Relaxed surfaces of RhSi2Pd3 (Pn-3m)

Miller indices refer to the conventional cell with roughly a = 5.6 Å. A slab's termination, or an adsorbate's site, needn't be the most stable one. Unless it was free, the lattice is the bulk crystal's, which may come from another functional.

A (111) slab with Pd8Si4 beyond the crystal's formula (Pd26Rh6Si16), relaxed in r2SCAN:
48
Lattice="7.9759 0 0 3.9879 6.9073 0 0 0 25.7365" pbc="T T F"
Pd 0 0 7.307
Pd 6.024 3.478 7.253
Pd 9.928 3.478 7.253
Pd 7.976 6.858 7.253
Si 2.049 1.183 7.93
Si 5.927 1.183 7.93
Si 3.988 4.542 7.93
Si 7.976 4.605 8.072
Rh 3.988 2.302 8.761
Pd 7.976 2.281 8.788
Pd 5.963 5.767 8.788
Pd 9.988 5.767 8.788
Pd 2.003 1.156 10.414
Pd 5.973 1.156 10.414
Pd 3.988 4.594 10.414
Rh 7.976 4.605 10.464
Si 3.988 2.302 11.233
Si 7.976 2.294 11.226
Si 5.975 5.76 11.226
Si 9.977 5.76 11.226
Rh 0 0 12.042
Pd 3.988 0.006 12.065
Pd 1.999 3.451 12.065
Pd 5.977 3.451 12.065
Rh 3.988 2.302 13.694
Pd 7.976 2.296 13.672
Pd 5.977 5.759 13.672
Pd 9.975 5.759 13.672
Si 0 0 14.504
Si 3.988 0.008 14.511
Si 2.001 3.45 14.511
Si 5.975 3.45 14.511
Pd 1.985 1.146 15.323
Pd 5.991 1.146 15.323
Pd 3.988 4.615 15.323
Rh 7.976 4.605 15.272
Pd 3.988 0.021 16.949
Pd 2.012 3.443 16.949
Pd 5.963 3.443 16.949
Rh 0 0 16.976
Si 7.976 4.605 17.664
Si 1.939 1.12 17.806
Si 6.037 1.12 17.806
Si 3.988 4.668 17.806
Pd 3.988 2.302 18.43
Pd 7.976 2.351 18.484
Pd 6.024 5.732 18.484
Pd 9.928 5.732 18.484

A (111) slab with Pd8Si4 beyond the crystal's formula (Pd50Rh14Si32), relaxed in r2SCAN:
96
Lattice="7.9759 0 0 0 13.8147 0 0 0 25.7365" pbc="T T F"
Pd 0 6.97 7.234
Pd 1.953 10.316 7.244
Pd 6.023 10.316 7.244
Pd 0 0.005 7.311
Pd 3.988 0.041 7.267
Pd 2.043 3.447 7.256
Pd 5.933 3.447 7.256
Rh 3.988 6.903 7.299
Si 0 2.397 7.931
Si 1.987 5.762 7.901
Si 5.989 5.762 7.901
Si 3.988 9.197 7.896
Si 2.054 12.618 7.926
Si 5.922 12.618 7.926
Si 3.988 2.305 8.076
Si 0 9.207 8.081
Rh 0 4.642 8.749
Pd 1.971 1.147 8.784
Pd 6.005 1.147 8.784
Pd 3.988 4.619 8.815
Pd 1.999 8.049 8.811
Pd 5.977 8.049 8.811
Pd 0 11.531 8.779
Rh 3.988 11.477 8.751
Pd 0 2.325 10.41
Pd 1.988 5.753 10.417
Pd 5.988 5.753 10.417
Pd 3.988 9.209 10.412
Pd 2.005 12.658 10.405
Pd 5.97 12.658 10.405
Rh 3.988 2.303 10.469
Rh 0 9.212 10.475
Si 1.987 1.151 11.22
Si 5.989 1.151 11.22
Si 0 4.613 11.221
Si 3.988 4.614 11.238
Si 2.003 8.051 11.236
Si 5.973 8.051 11.236
Si 0 11.523 11.218
Si 3.988 11.506 11.215
Rh 0 0.003 12.036
Pd 1.986 3.46 12.069
Pd 5.989 3.46 12.069
Pd 0 6.901 12.072
Rh 3.988 6.906 12.056
Pd 2 10.364 12.059
Pd 5.976 10.364 12.059
Pd 3.988 13.807 12.055
Pd 1.986 1.145 13.667
Pd 5.989 1.145 13.667
Rh 0 4.602 13.7
Pd 3.988 4.613 13.681
Pd 2 8.056 13.677
Pd 5.976 8.056 13.677
Pd 0 11.519 13.664
Rh 3.988 11.514 13.681
Si 1.987 3.454 14.517
Si 5.989 3.454 14.517
Si 0 6.896 14.519
Si 3.988 6.914 14.522
Si 2.003 10.369 14.501
Si 5.973 10.369 14.501
Si 0 13.806 14.516
Si 3.988 13.806 14.499
Pd 0 2.28 15.327
Rh 3.988 2.302 15.267
Pd 2.005 5.762 15.332
Pd 5.97 5.762 15.332
Rh 0 9.208 15.262
Pd 3.988 9.21 15.324
Pd 1.988 12.667 15.319
Pd 5.988 12.667 15.319
Pd 1.999 10.371 16.925
Pd 5.977 10.371 16.925
Pd 3.988 13.801 16.921
Pd 1.971 3.458 16.952
Pd 6.005 3.458 16.952
Pd 0 6.888 16.957
Rh 3.988 6.942 16.986
Rh 0 13.778 16.987
Si 3.988 2.3 17.66
Si 0 9.213 17.656
Si 0 2.208 17.805
Si 2.054 5.802 17.811
Si 5.922 5.802 17.811
Si 3.988 9.222 17.84
Si 1.987 12.657 17.835
Si 5.989 12.657 17.835
Pd 0 4.599 18.426
Rh 3.988 11.516 18.437
Pd 2.043 1.158 18.481
Pd 5.933 1.158 18.481
Pd 3.988 4.564 18.47
Pd 1.953 8.104 18.492
Pd 6.023 8.104 18.492
Pd 0 11.449 18.502

A (111) slab with Pd6Si4 beyond the crystal's formula (Pd24Rh6Si16), relaxed in r2SCAN:
46
Lattice="7.9759 0 0 3.9879 6.9073 0 0 0 25.7365" pbc="T T F"
Pd 7.976 2.252 7.312
Pd 5.938 5.781 7.312
Pd 10.014 5.781 7.312
Si 6.074 3.507 7.982
Si 9.878 3.507 7.982
Si 7.976 6.801 7.982
Si 0 0 8.084
Pd 2.117 1.222 8.745
Pd 5.859 1.222 8.745
Pd 3.988 4.462 8.745
Rh 7.976 4.605 8.823
Pd 5.995 3.461 10.44
Pd 9.957 3.461 10.44
Pd 7.976 6.892 10.44
Rh 0 0 10.459
Si 1.999 1.154 11.209
Si 5.977 1.154 11.209
Si 3.988 4.599 11.209
Si 7.976 4.605 11.282
Rh 3.988 2.302 12.027
Pd 7.976 2.302 12.073
Pd 5.981 5.756 12.073
Pd 9.971 5.756 12.073
Pd 1.993 1.151 13.663
Pd 5.983 1.151 13.663
Pd 3.988 4.606 13.663
Rh 7.976 4.605 13.71
Si 3.988 2.302 14.455
Si 7.976 2.309 14.528
Si 5.987 5.753 14.528
Si 9.965 5.753 14.528
Rh 0 0 15.278
Pd 3.988 0.015 15.297
Pd 2.007 3.446 15.297
Pd 5.969 3.446 15.297
Rh 3.988 2.302 16.913
Pd 7.976 2.445 16.991
Pd 6.105 5.685 16.991
Pd 9.846 5.685 16.991
Si 0 0 17.652
Si 3.988 0.106 17.754
Si 2.086 3.401 17.754
Si 5.89 3.401 17.754
Pd 1.95 1.126 18.425
Pd 6.026 1.126 18.425
Pd 3.988 4.656 18.425

A (111) slab with Pd6Si4 beyond the crystal's formula (Pd48Rh14Si32), relaxed in r2SCAN:
94
Lattice="7.9759 0 0 0 13.8147 0 0 0 25.7365" pbc="T T F"
Pd 3.988 0.098 7.241
Pd 2.028 3.409 7.249
Pd 5.948 3.409 7.249
Pd 0 6.931 7.317
Pd 1.933 10.358 7.306
Pd 6.043 10.358 7.306
Rh 0 13.801 7.297
Si 0 2.259 7.901
Si 1.997 12.685 7.913
Si 5.979 12.685 7.913
Si 1.882 5.67 7.968
Si 6.094 5.67 7.968
Si 3.988 9.411 7.984
Si 3.988 2.358 8.084
Si 0 9.163 8.094
Pd 3.988 4.754 8.711
Pd 2.143 7.985 8.721
Pd 5.833 7.985 8.721
Pd 1.993 1.147 8.818
Pd 5.983 1.147 8.818
Rh 0 4.521 8.788
Pd 0 11.527 8.838
Rh 3.988 11.61 8.779
Pd 0 2.286 10.427
Pd 1.973 5.745 10.415
Pd 6.003 5.745 10.415
Pd 3.988 9.256 10.423
Pd 1.996 12.662 10.434
Pd 5.98 12.662 10.434
Rh 3.988 2.312 10.472
Rh 0 9.2 10.468
Si 1.987 1.139 11.241
Si 5.988 1.139 11.241
Si 0 4.587 11.243
Si 3.988 4.617 11.185
Si 2.002 8.062 11.191
Si 5.974 8.062 11.191
Si 0 11.516 11.25
Si 3.988 11.534 11.255
Pd 0 6.906 12.048
Rh 3.988 6.913 12.009
Pd 1.994 3.451 12.056
Pd 5.982 3.451 12.056
Pd 2.001 10.367 12.083
Pd 5.975 10.367 12.083
Rh 0 13.81 12.063
Pd 3.988 13.81 12.092
Pd 3.988 4.609 13.644
Pd 1.994 1.154 13.68
Pd 5.982 1.154 13.68
Rh 0 4.609 13.674
Pd 2.001 8.052 13.654
Pd 5.975 8.052 13.654
Pd 0 11.513 13.689
Rh 3.988 11.506 13.727
Si 0 0.018 14.493
Si 1.987 3.466 14.496
Si 5.988 3.466 14.496
Si 0 6.904 14.487
Si 3.988 6.886 14.482
Si 2.002 10.358 14.545
Si 5.974 10.358 14.545
Si 3.988 13.802 14.552
Pd 0 2.319 15.31
Rh 3.988 2.293 15.264
Pd 1.996 5.757 15.302
Pd 5.98 5.757 15.302
Rh 0 9.22 15.269
Pd 3.988 9.164 15.313
Pd 1.973 12.674 15.321
Pd 6.003 12.674 15.321
Rh 0 0.083 16.948
Pd 1.993 3.458 16.918
Pd 5.983 3.458 16.918
Pd 0 6.892 16.898
Rh 3.988 6.81 16.958
Pd 2.143 10.435 17.016
Pd 5.833 10.435 17.016
Pd 3.988 13.666 17.026
Si 0 9.256 17.642
Si 3.988 2.246 17.653
Si 0 2.345 17.836
Si 1.997 5.735 17.823
Si 5.979 5.735 17.823
Si 3.988 9.009 17.752
Si 1.882 12.75 17.769
Si 6.094 12.75 17.769
Rh 0 4.619 18.439
Pd 1.933 8.062 18.43
Pd 6.043 8.062 18.43
Pd 0 11.489 18.419
Pd 2.028 1.196 18.487
Pd 5.948 1.196 18.487
Pd 3.988 4.507 18.495
